Relaxed structures: Mg2LaHgP3

A uniaxial stress strained Mg2LaHgP3 along [11-20]. Positive strain is tensile. Indices refer to the conventional cell of the ordered crystal (P63/mmc). The atoms and the rest of the lattice relaxed, so that the only stress is the imposed one.

Mg2LaHgP3 (P63/mmc), relaxed in PBEsol (our DFT code):
{"group": "P6_3/mmc", "cell": {"a": 4.247, "c": 21.075}, "sites": [["Hg", "2c", "1/3", "2/3", 0.25], ["La", "2a", 0, 0, 0], ["Mg", "4f", "1/3", "2/3", 0.6293], ["P", "2d", "1/3", "2/3", 0.75], ["P", "4f", "1/3", "2/3", 0.08]]}

Mg2LaHgP3 (P63/mmc), relaxed in optPBE-vdW (VASP):
{"group": "P6_3/mmc", "cell": {"a": 4.312, "c": 21.354}, "sites": [["Hg", "2c", "1/3", "2/3", 0.25], ["La", "2a", 0, 0, 0], ["Mg", "4f", "1/3", "2/3", 0.6296], ["P", "2d", "1/3", "2/3", 0.75], ["P", "4f", "1/3", "2/3", 0.081]]}

Mg2LaHgP3 (P63/mmc), relaxed in LDA (CP2K):
{"group": "P6_3/mmc", "cell": {"a": 4.223, "c": 21.092}, "sites": [["Hg", "2c", "1/3", "2/3", 0.25], ["La", "2a", 0, 0, 0], ["Mg", "4f", "1/3", "2/3", 0.6292], ["P", "2d", "1/3", "2/3", 0.75], ["P", "4f", "1/3", "2/3", 0.08]]}

Mg2LaHgP3 (P63/mmc), -1.2% uniaxial strain along [11-20], relaxed in PBEsol (our DFT code):
{"group": "Cmcm", "cell": {"a": 4.196, "b": 7.396, "c": 21.121}, "sites": [["Hg", "4c", 0, 0.3339, 0.25], ["La", "4a", 0, 0, 0], ["Mg", "8f", 0, 0.3348, 0.6295], ["P", "4c", 0, 0.3374, 0.75], ["P", "8f", 0, 0.3325, 0.0802]]}

Mg2LaHgP3 (P63/mmc), -1.2% uniaxial strain along [11-20], relaxed in r2SCAN (our DFT code):
{"group": "Cmcm", "cell": {"a": 4.218, "b": 7.432, "c": 21.409}, "sites": [["Hg", "4c", 0, 0.3342, 0.25], ["La", "4a", 0, 0, 0], ["Mg", "8f", 0, 0.3343, 0.6306], ["P", "4c", 0, 0.3366, 0.75], ["P", "8f", 0, 0.3327, 0.0817]]}

Mg2LaHgP3 (P63/mmc), -1.2% uniaxial strain along [11-20], relaxed in HSE06 (VASP):
{"group": "Cmcm", "cell": {"a": 4.207, "b": 7.39, "c": 21.345}, "sites": [["Hg", "4c", 0, 0.3302, 0.25], ["La", "4a", 0, 0, 0], ["Mg", "8f", 0, 0.3341, 0.6305], ["P", "4c", 0, 0.3371, 0.75], ["P", "8f", 0, 0.3328, 0.0813]]}

Mg2LaHgP3 (P63/mmc), -1.2% uniaxial strain along [11-20], relaxed in LDA (CP2K):
{"group": "Cmcm", "cell": {"a": 4.172, "b": 7.348, "c": 21.153}, "sites": [["Hg", "4c", 0, 0.3339, 0.25], ["La", "4a", 0, 0, 0], ["Mg", "8f", 0, 0.3336, 0.6298], ["P", "4c", 0, 0.3375, 0.75], ["P", "8f", 0, 0.333, 0.0804]]}

Mg2LaHgP3 (P63/mmc), +1.2% uniaxial strain along [11-20], relaxed in PBEsol (our DFT code):
{"group": "Cmcm", "cell": {"a": 4.298, "b": 7.315, "c": 21.035}, "sites": [["Hg", "4c", 0, 0.3327, 0.75], ["La", "4a", 0, 0, 0], ["Mg", "8f", 0, 0.3321, 0.1291], ["P", "4c", 0, 0.3288, 0.25], ["P", "8f", 0, 0.3341, 0.5799]]}

Mg2LaHgP3 (P63/mmc), +1.2% uniaxial strain along [11-20], relaxed in r2SCAN (our DFT code):
{"group": "Cmcm", "cell": {"a": 4.321, "b": 7.36, "c": 21.328}, "sites": [["Hg", "4c", 0, 0.332, 0.75], ["La", "4a", 0, 0, 0], ["Mg", "8f", 0, 0.3326, 0.1303], ["P", "4c", 0, 0.3291, 0.25], ["P", "8f", 0, 0.3339, 0.5814]]}

Mg2LaHgP3 (P63/mmc), +1.2% uniaxial strain along [11-20], relaxed in HSE06 (VASP):
{"group": "Cmcm", "cell": {"a": 4.309, "b": 7.362, "c": 21.226}, "sites": [["Hg", "4c", 0, 0.3358, 0.75], ["La", "4a", 0, 0, 0], ["Mg", "8f", 0, 0.3328, 0.13], ["P", "4c", 0, 0.3301, 0.25], ["P", "8f", 0, 0.3337, 0.581]]}

Mg2LaHgP3 (P63/mmc), +1.2% uniaxial strain along [11-20], relaxed in LDA (CP2K):
{"group": "Cmcm", "cell": {"a": 4.274, "b": 7.283, "c": 21.039}, "sites": [["Hg", "4c", 0, 0.3332, 0.75], ["La", "4a", 0, 0, 0], ["Mg", "8f", 0, 0.3328, 0.129], ["P", "4c", 0, 0.3284, 0.25], ["P", "8f", 0, 0.3338, 0.5797]]}

Mg2LaHgP3 (P63/mmc), +2.4% uniaxial strain along [11-20], relaxed in PBEsol (our DFT code):
{"group": "Cmcm", "cell": {"a": 4.349, "b": 7.288, "c": 20.984}, "sites": [["Hg", "4c", 0, 0.3354, 0.75], ["La", "4a", 0, 0, 0], ["Mg", "8f", 0, 0.3311, 0.1289], ["P", "4c", 0, 0.3231, 0.25], ["P", "8f", 0, 0.3347, 0.5797]]}

Mg2LaHgP3 (P63/mmc), +2.4% uniaxial strain along [11-20], relaxed in optPBE-vdW (VASP):
{"group": "Cmcm", "cell": {"a": 4.416, "b": 7.398, "c": 21.275}, "sites": [["Hg", "4c", 0, 0.333, 0.75], ["La", "4a", 0, 0, 0], ["Mg", "8f", 0, 0.3322, 0.1293], ["P", "4c", 0, 0.3254, 0.25], ["P", "8f", 0, 0.3343, 0.5807]]}

Mg2LaHgP3 (P63/mmc), +2.4% uniaxial strain along [11-20], relaxed in r2SCAN (our DFT code):
{"group": "Cmcm", "cell": {"a": 4.372, "b": 7.331, "c": 21.286}, "sites": [["Hg", "4c", 0, 0.3325, 0.75], ["La", "4a", 0, 0, 0], ["Mg", "8f", 0, 0.332, 0.1301], ["P", "4c", 0, 0.3254, 0.25], ["P", "8f", 0, 0.3343, 0.5813]]}

Mg2LaHgP3 (P63/mmc), +2.4% uniaxial strain along [11-20], relaxed in HSE06 (VASP):
{"group": "Cmcm", "cell": {"a": 4.36, "b": 7.346, "c": 21.169}, "sites": [["Hg", "4c", 0, 0.3377, 0.75], ["La", "4a", 0, 0, 0], ["Mg", "8f", 0, 0.3324, 0.1298], ["P", "4c", 0, 0.3272, 0.25], ["P", "8f", 0, 0.3341, 0.5809]]}

Mg2LaHgP3 (P63/mmc), +2.4% uniaxial strain along [11-20], relaxed in LDA (CP2K):
{"group": "Cmcm", "cell": {"a": 4.324, "b": 7.26, "c": 20.984}, "sites": [["Hg", "4c", 0, 0.3373, 0.75], ["La", "4a", 0, 0, 0], ["Mg", "8f", 0, 0.3327, 0.1288], ["P", "4c", 0, 0.3213, 0.25], ["P", "8f", 0, 0.3341, 0.5795]]}

Mg2LaHgP3 (P63/mmc), +2.4% uniaxial strain along [11-20], other dimensions held, relaxed in PBEsol (our DFT code):
{"group": "Cmcm", "cell": {"a": 4.349, "b": 7.356, "c": 21.075}, "sites": [["Hg", "4c", 0, 0.333, 0.75], ["La", "4a", 0, 0, 0], ["Mg", "8f", 0, 0.3321, 0.1288], ["P", "4c", 0, 0.3274, 0.25], ["P", "8f", 0, 0.3342, 0.5795]]}

Mg2LaHgP3 (P63/mmc), +2.4% uniaxial strain along [11-20], other dimensions held, relaxed in r2SCAN (our DFT code):
{"group": "Cmcm", "cell": {"a": 4.372, "b": 7.395, "c": 21.366}, "sites": [["Hg", "4c", 0, 0.3314, 0.75], ["La", "4a", 0, 0, 0], ["Mg", "8f", 0, 0.3327, 0.13], ["P", "4c", 0, 0.3281, 0.25], ["P", "8f", 0, 0.3339, 0.5811]]}

Mg2LaHgP3 (P63/mmc), +2.4% uniaxial strain along [11-20], other dimensions held, relaxed in HSE06 (VASP):
{"group": "Cmcm", "cell": {"a": 4.36, "b": 7.375, "c": 21.287}, "sites": [["Hg", "4c", 0, 0.3372, 0.75], ["La", "4a", 0, 0, 0], ["Mg", "8f", 0, 0.3327, 0.1299], ["P", "4c", 0, 0.3283, 0.25], ["P", "8f", 0, 0.3339, 0.5808]]}

Mg2LaHgP3 (P63/mmc), +2.4% uniaxial strain along [11-20], other dimensions held, relaxed in LDA (CP2K):
{"group": "Cmcm", "cell": {"a": 4.324, "b": 7.315, "c": 21.093}, "sites": [["Hg", "4c", 0, 0.3338, 0.75], ["La", "4a", 0, 0, 0], ["Mg", "8f", 0, 0.333, 0.1287], ["P", "4c", 0, 0.3264, 0.25], ["P", "8f", 0, 0.3339, 0.5793]]}
